Relaxed structures: Im-3m Nb(100) on Pnma NaMgF3(101)

5 cells of Nb(100) on 1 of NaMgF3(101), with [012] along [010]; the film is strained by +2.8% and +2.5% in the plane and −2.9% along its normal. The learned potential PET-MAD placed the film on the substrate, for up to three pairs of terminations. DFT then relaxed up to 6 Å on each side of the interface, with the rest of the substrate held and the rest of the film rigid, and the same atoms of each slab alone.

The interface (60 F, 20 Mg, 20 Na and 35 Nb atoms), relaxed in r2SCAN+rVV10:
135
Lattice="7.5526 0 0 0 7.5747 0 0 0 43.2" pbc="T T F"
Na 1.888 5.058 7.1
F 0.35 6.699 7.149
F 3.42 6.702 7.149
Na 1.885 0.769 7.19
F 4.102 3.557 7.167
F 7.222 3.554 7.167
Na 5.66 1.81 7.392
Na 5.667 5.249 7.405
F 5.663 7.38 8.519
F 0.371 1.409 8.705
F 3.401 1.411 8.704
F 1.886 3.784 8.883
Mg 0 3.311 9.085
Mg 3.774 3.314 9.084
Mg 3.806 7.085 9.051
Mg 7.52 7.084 9.052
F 5.663 2.838 9.379
F 4.177 5.206 9.44
F 7.143 5.203 9.436
F 1.887 6.854 9.499
Na 1.89 1.303 10.728
Na 1.889 5.007 10.848
F 0.379 2.99 10.999
F 3.394 2.992 10.999
F 4.15 7.51 10.957
F 7.173 7.507 10.957
Na 5.663 5.51 11.14
Na 5.663 1.622 11.263
F 5.664 3.65 12.398
F 0.381 5.314 12.511
F 3.396 5.314 12.511
F 1.888 0.111 12.639
Mg 0 3.42 12.884
Mg 3.776 3.42 12.884
Mg 0 7.207 12.884
Mg 3.776 7.207 12.884
F 5.664 6.729 13.13
F 4.157 1.526 13.258
F 7.172 1.526 13.258
F 1.888 3.19 13.37
Na 1.888 5.214 14.518
Na 1.888 1.323 14.625
F 4.157 3.854 14.764
F 7.172 3.854 14.764
F 0.381 6.895 14.79
F 3.396 6.895 14.79
Na 5.664 1.851 14.93
Na 5.664 5.536 15.036
F 5.664 7.56 16.184
F 0.381 1.649 16.296
F 3.396 1.649 16.296
F 1.888 4.021 16.424
Mg 0 3.542 16.67
Mg 3.776 3.542 16.67
Mg 0 7.33 16.67
Mg 3.776 7.33 16.67
F 5.664 3.064 16.915
F 4.157 5.435 17.043
F 7.172 5.435 17.043
F 1.888 7.1 17.156
Na 1.888 1.549 18.303
Na 1.888 5.233 18.41
F 4.157 0.19 18.55
F 7.172 0.19 18.55
F 0.381 3.23 18.575
F 3.396 3.23 18.575
Na 5.664 5.761 18.715
Na 5.664 1.871 18.821
F 5.649 3.903 20.033
F 3.407 5.54 20.082
F 0.377 5.556 20.074
F 1.906 0.358 20.205
Mg 3.752 3.653 20.481
Mg 7.548 3.676 20.478
Mg 0.023 7.45 20.46
Mg 3.78 7.427 20.461
F 5.682 6.984 20.698
F 4.138 1.755 20.825
F 7.165 1.776 20.815
F 1.868 3.439 20.991
Na 1.928 1.538 22.194
Na 1.901 5.386 22.269
F 4.064 4.055 22.419
F 7.15 4.201 22.384
F 3.478 7.013 22.385
F 0.491 7.152 22.361
Na 5.648 2.057 22.473
Na 5.575 5.759 22.549
F 5.744 0.176 23.687
F 3.55 1.777 23.706
F 0.26 1.981 23.655
Mg 0.082 0.148 24.195
Mg 3.678 3.578 24.346
Mg 7.437 3.817 24.29
F 1.806 4.09 24.294
Mg 3.921 7.51 24.265
F 5.614 3.133 24.574
F 4.17 5.528 24.639
F 7.199 5.805 24.65
F 1.992 7.508 24.691
Nb 5.712 2.181 26.701
Nb 2.382 0.53 26.837
Nb 7.095 6.359 26.849
Nb 1.354 3.55 26.926
Nb 4.155 5.309 26.878
Nb 0.312 1.289 28.197
Nb 3.466 2.836 28.195
Nb 4.875 7.436 28.18
Nb 6.427 4.301 28.262
Nb 1.868 5.859 28.323
Nb 5.665 2.052 29.795
Nb 2.623 0.563 29.888
Nb 1.161 3.567 29.91
Nb 4.153 5.12 29.922
Nb 7.15 6.61 29.905
Nb 0.375 1.309 31.442
Nb 3.396 2.824 31.442
Nb 6.417 4.339 31.442
Nb 1.886 5.854 31.442
Nb 4.907 7.369 31.442
Nb 2.643 0.553 33.058
Nb 5.664 2.068 33.058
Nb 1.133 3.583 33.058
Nb 4.153 5.098 33.058
Nb 7.174 6.613 33.058
Nb 0.374 1.308 34.695
Nb 3.395 2.822 34.695
Nb 6.416 4.338 34.695
Nb 1.885 5.852 34.695
Nb 4.906 7.367 34.695
Nb 2.639 0.545 36.092
Nb 5.66 2.06 36.092
Nb 1.128 3.575 36.092
Nb 4.149 5.09 36.092
Nb 7.17 6.605 36.092

The slab of Pnma NaMgF3(101) alone (60 F, 20 Mg and 20 Na atoms), relaxed in r2SCAN+rVV10:
100
Lattice="7.5526 0 0 0 7.5747 0 0 0 32" pbc="T T F"
Na 1.888 5.058 7.129
Na 1.885 0.769 7.219
F 4.102 3.557 7.196
F 7.222 3.554 7.195
F 0.35 6.699 7.178
F 3.42 6.702 7.177
Na 5.66 1.81 7.421
Na 5.667 5.249 7.434
F 5.663 7.38 8.548
F 0.371 1.409 8.734
F 3.401 1.411 8.733
F 1.886 3.784 8.912
Mg 0 3.311 9.113
Mg 3.774 3.314 9.113
Mg 3.806 7.085 9.08
Mg 7.52 7.084 9.081
F 5.663 2.838 9.408
F 4.177 5.206 9.469
F 7.143 5.203 9.465
F 1.887 6.854 9.528
Na 1.89 1.303 10.757
Na 1.889 5.007 10.877
F 0.379 2.99 11.028
F 3.394 2.992 11.028
F 4.15 7.51 10.985
F 7.173 7.507 10.986
Na 5.663 5.51 11.169
Na 5.663 1.622 11.292
F 5.664 3.65 12.427
F 0.381 5.314 12.54
F 3.396 5.314 12.54
F 1.888 0.111 12.668
Mg 0 3.42 12.913
Mg 3.776 3.42 12.913
Mg 0 7.207 12.913
Mg 3.776 7.207 12.913
F 5.664 6.729 13.159
F 4.157 1.526 13.287
F 7.172 1.526 13.287
F 1.888 3.19 13.399
Na 1.888 5.214 14.547
Na 1.888 1.323 14.653
F 4.157 3.854 14.793
F 7.172 3.854 14.793
F 0.381 6.895 14.819
F 3.396 6.895 14.819
Na 5.664 1.851 14.958
Na 5.664 5.536 15.065
F 5.664 7.56 16.212
F 0.381 1.649 16.325
F 3.396 1.649 16.325
F 1.888 4.021 16.453
Mg 0 3.542 16.698
Mg 3.776 3.542 16.698
Mg 0 7.33 16.698
Mg 3.776 7.33 16.698
F 5.664 3.064 16.944
F 4.157 5.435 17.072
F 7.172 5.435 17.072
F 1.888 7.1 17.184
Na 1.888 1.549 18.332
Na 1.888 5.233 18.439
F 4.157 0.19 18.579
F 7.172 0.19 18.579
F 0.381 3.23 18.604
F 3.396 3.23 18.604
Na 5.664 5.761 18.744
Na 5.664 1.871 18.85
F 5.665 3.902 19.981
F 0.39 5.562 20.119
F 3.387 5.563 20.12
F 1.889 0.389 20.262
Mg 3.782 3.66 20.486
Mg 7.548 3.66 20.486
Mg 0.007 7.458 20.496
Mg 3.771 7.459 20.496
F 5.665 6.971 20.777
F 4.181 1.772 20.888
F 7.149 1.771 20.887
F 1.889 3.42 20.992
Na 1.892 5.414 22.189
Na 1.891 1.618 22.364
F 4.15 4.119 22.361
F 7.181 4.117 22.361
F 0.392 7.149 22.411
F 3.386 7.15 22.411
Na 5.666 1.994 22.652
Na 5.667 5.784 22.73
F 0.201 1.869 23.984
F 3.581 1.869 23.985
F 5.667 0.152 24.05
F 1.89 4.013 24.102
Mg 3.805 3.801 24.24
Mg 7.528 3.801 24.239
Mg 0.072 7.506 24.289
Mg 3.708 7.507 24.289
F 5.667 3.422 24.604
F 4.048 5.657 24.665
F 7.286 5.657 24.665
F 1.89 7.492 24.872

The strained slab of Im-3m Nb(100) alone (35 Nb atoms), relaxed in r2SCAN+rVV10:
35
Lattice="7.5526 0 0 0 7.5747 0 0 0 22.4" pbc="T T F"
Nb 2.685 0.532 6.616
Nb 5.706 2.047 6.616
Nb 1.174 3.562 6.616
Nb 4.195 5.077 6.616
Nb 7.216 6.592 6.616
Nb 0.419 1.29 7.987
Nb 3.44 2.805 7.987
Nb 6.461 4.32 7.987
Nb 1.93 5.835 7.987
Nb 4.951 7.35 7.987
Nb 2.685 0.533 9.611
Nb 5.706 2.048 9.611
Nb 1.175 3.563 9.611
Nb 4.196 5.078 9.611
Nb 7.217 6.593 9.611
Nb 0.421 1.292 11.196
Nb 3.442 2.807 11.196
Nb 6.463 4.322 11.196
Nb 1.931 5.837 11.196
Nb 4.952 7.352 11.196
Nb 2.689 0.536 12.812
Nb 5.71 2.051 12.812
Nb 1.178 3.566 12.812
Nb 4.199 5.081 12.812
Nb 7.22 6.596 12.812
Nb 0.42 1.291 14.449
Nb 3.441 2.805 14.449
Nb 6.462 4.321 14.449
Nb 1.93 5.835 14.449
Nb 4.951 7.35 14.449
Nb 2.684 0.528 15.847
Nb 5.705 2.043 15.847
Nb 1.174 3.558 15.847
Nb 4.195 5.073 15.847
Nb 7.216 6.588 15.847

The interface (60 F, 20 Mg, 20 Na and 35 Nb atoms), relaxed in r2SCAN+rVV10:
135
Lattice="7.5526 0 0 0 7.5747 0 0 0 43.2" pbc="T T F"
F 5.662 3.258 6.941
F 0.256 5.093 7.142
F 3.512 5.092 7.147
F 1.887 7.318 7.194
Mg 3.846 3.244 7.529
Mg 7.48 3.244 7.527
Mg 0.026 6.947 7.576
Mg 3.748 6.947 7.575
F 1.887 3.022 7.744
F 5.663 6.737 7.695
F 3.969 1.305 7.807
F 7.354 1.306 7.806
Na 1.89 4.965 9.081
Na 1.889 1.169 9.159
F 4.163 3.595 9.402
F 7.162 3.594 9.4
F 0.372 6.638 9.448
F 3.399 6.644 9.448
Na 5.664 1.565 9.452
Na 5.666 5.337 9.623
F 5.664 7.333 10.816
F 0.399 1.403 10.926
F 3.374 1.404 10.929
F 1.888 3.776 11.035
Mg 3.781 3.291 11.317
Mg 7.548 3.29 11.317
Mg 0.005 7.09 11.325
Mg 3.772 7.091 11.326
F 5.665 2.791 11.552
F 4.161 5.189 11.687
F 7.162 5.187 11.685
F 1.888 6.846 11.824
Na 1.888 1.304 12.958
Na 1.888 4.988 13.065
F 0.381 2.985 13.23
F 3.396 2.985 13.23
F 4.157 7.519 13.205
F 7.172 7.519 13.205
Na 5.664 5.516 13.37
Na 5.664 1.626 13.476
F 5.664 3.65 14.624
F 0.381 5.314 14.736
F 3.396 5.314 14.736
F 1.888 0.111 14.864
Mg 0 3.42 15.11
Mg 3.776 3.42 15.11
Mg 0 7.207 15.11
Mg 3.776 7.207 15.11
F 5.664 6.729 15.355
F 4.157 1.526 15.484
F 7.172 1.526 15.484
F 1.888 3.19 15.596
Na 1.888 5.214 16.744
Na 1.888 1.323 16.85
F 4.157 3.854 16.99
F 7.172 3.854 16.99
F 0.381 6.895 17.015
F 3.396 6.895 17.015
Na 5.664 1.851 17.155
Na 5.664 5.536 17.262
F 5.664 7.56 18.409
F 0.381 1.649 18.522
F 3.396 1.649 18.522
F 1.888 4.021 18.65
Mg 0 3.542 18.895
Mg 3.776 3.542 18.895
Mg 0 7.33 18.895
Mg 3.776 7.33 18.895
F 5.664 3.064 19.141
F 4.157 5.435 19.269
F 7.172 5.435 19.269
F 1.888 7.1 19.381
Na 1.896 1.54 20.603
Na 1.915 5.216 20.659
F 4.077 0.168 20.787
F 7.21 0.232 20.781
F 3.453 3.225 20.824
F 0.404 3.275 20.824
Na 5.663 5.725 20.91
Na 5.645 1.868 21.058
F 5.713 3.946 22.27
F 0.414 5.607 22.342
F 3.401 5.491 22.389
F 1.86 0.306 22.606
Mg 0.054 3.719 22.744
Mg 3.745 7.394 22.71
Mg 7.504 7.476 22.701
Mg 3.837 3.598 22.752
F 5.636 6.976 22.792
F 4.179 1.695 23.005
F 7.181 1.834 23.052
F 1.947 3.387 23.176
Na 1.991 5.357 24.426
Na 1.634 1.568 24.471
Na 5.706 5.689 24.587
Na 5.604 1.743 24.696
F 4.437 3.841 24.655
F 7.499 4.358 24.663
F 3.613 6.912 24.656
F 7.39 7.385 24.694
Nb 6.9 0.093 26.922
Nb 4.694 3.657 26.923
Nb 0.249 4.641 26.927
Nb 3.653 6.719 26.903
Nb 2.028 1.935 27.401
Nb 4.385 1.2 28.418
Nb 7.186 2.585 28.429
Nb 5.769 5.687 28.377
Nb 2.687 4.295 28.461
Nb 1.323 7.104 28.473
Nb 6.561 0.374 30.054
Nb 5.014 3.431 30.055
Nb 0.475 4.9 30.069
Nb 3.55 6.475 30.061
Nb 2.02 1.914 30.197
Nb 4.285 1.15 31.648
Nb 7.306 2.665 31.648
Nb 2.775 4.18 31.648
Nb 5.796 5.694 31.648
Nb 1.264 7.21 31.648
Nb 6.553 0.394 33.264
Nb 2.021 1.909 33.264
Nb 5.042 3.424 33.264
Nb 0.511 4.939 33.264
Nb 3.532 6.454 33.264
Nb 4.284 1.149 34.901
Nb 7.305 2.663 34.901
Nb 2.774 4.178 34.901
Nb 5.795 5.693 34.901
Nb 1.263 7.208 34.901
Nb 6.548 0.386 36.299
Nb 2.017 1.901 36.299
Nb 5.038 3.416 36.299
Nb 0.506 4.931 36.299
Nb 3.527 6.446 36.299

The slab of Pnma NaMgF3(101) alone (60 F, 20 Mg and 20 Na atoms), relaxed in r2SCAN+rVV10:
100
Lattice="7.5526 0 0 0 7.5747 0 0 0 32" pbc="T T F"
F 5.662 3.258 7.132
F 0.256 5.093 7.333
F 3.512 5.092 7.338
F 1.887 7.318 7.385
Mg 3.846 3.244 7.72
Mg 7.48 3.244 7.718
Mg 0.026 6.947 7.767
Mg 3.748 6.947 7.766
F 1.887 3.022 7.935
F 5.663 6.737 7.886
F 3.969 1.305 7.998
F 7.354 1.306 7.998
Na 1.89 4.965 9.272
Na 1.889 1.169 9.351
Na 5.664 1.565 9.643
F 4.163 3.595 9.593
F 7.162 3.594 9.591
F 0.372 6.638 9.639
F 3.399 6.644 9.64
Na 5.666 5.337 9.814
F 5.664 7.333 11.007
F 0.399 1.403 11.117
F 3.374 1.404 11.12
F 1.888 3.776 11.226
Mg 3.781 3.291 11.508
Mg 7.548 3.29 11.508
Mg 0.005 7.09 11.517
Mg 3.772 7.091 11.517
F 5.665 2.791 11.743
F 4.161 5.189 11.878
F 7.162 5.187 11.876
F 1.888 6.846 12.015
Na 1.888 1.304 13.149
Na 1.888 4.988 13.256
F 0.381 2.985 13.421
F 3.396 2.985 13.421
F 4.157 7.519 13.396
F 7.172 7.519 13.396
Na 5.664 5.516 13.561
Na 5.664 1.626 13.667
F 5.664 3.65 14.815
F 0.381 5.314 14.928
F 3.396 5.314 14.928
F 1.888 0.111 15.056
Mg 0 3.42 15.301
Mg 3.776 3.42 15.301
Mg 0 7.207 15.301
Mg 3.776 7.207 15.301
F 5.664 6.729 15.547
F 4.157 1.526 15.675
F 7.172 1.526 15.675
F 1.888 3.19 15.787
Na 1.888 5.214 16.935
Na 1.888 1.323 17.041
F 4.157 3.854 17.181
F 7.172 3.854 17.181
F 0.381 6.895 17.206
F 3.396 6.895 17.206
Na 5.664 1.851 17.346
Na 5.664 5.536 17.453
F 5.664 7.56 18.601
F 0.381 1.649 18.713
F 3.396 1.649 18.713
F 1.888 4.021 18.841
Mg 0 3.542 19.087
Mg 3.776 3.542 19.087
Mg 0 7.33 19.087
Mg 3.776 7.33 19.087
F 5.664 3.064 19.332
F 4.157 5.435 19.46
F 7.172 5.435 19.46
F 1.888 7.1 19.573
Na 1.889 1.552 20.72
Na 1.889 5.239 20.835
F 4.154 0.183 20.975
F 7.174 0.182 20.975
F 0.379 3.241 21.015
F 3.398 3.242 21.015
Na 5.665 5.742 21.129
Na 5.665 1.872 21.253
F 5.665 3.9 22.464
F 0.406 5.546 22.532
F 3.37 5.546 22.533
F 1.888 0.34 22.604
Mg 0.027 3.667 22.925
Mg 3.75 3.667 22.926
Mg 0 7.438 22.896
Mg 3.776 7.438 22.897
F 5.665 6.96 23.089
F 4.16 1.766 23.261
F 7.169 1.766 23.26
F 1.889 3.368 23.452
Na 1.889 1.366 24.591
Na 1.888 5.5 24.572
Na 5.665 2.392 24.791
F 4.138 4.049 24.82
F 7.193 4.05 24.819
F 0.334 7.191 24.807
F 3.443 7.19 24.808
Na 5.665 5.689 24.876
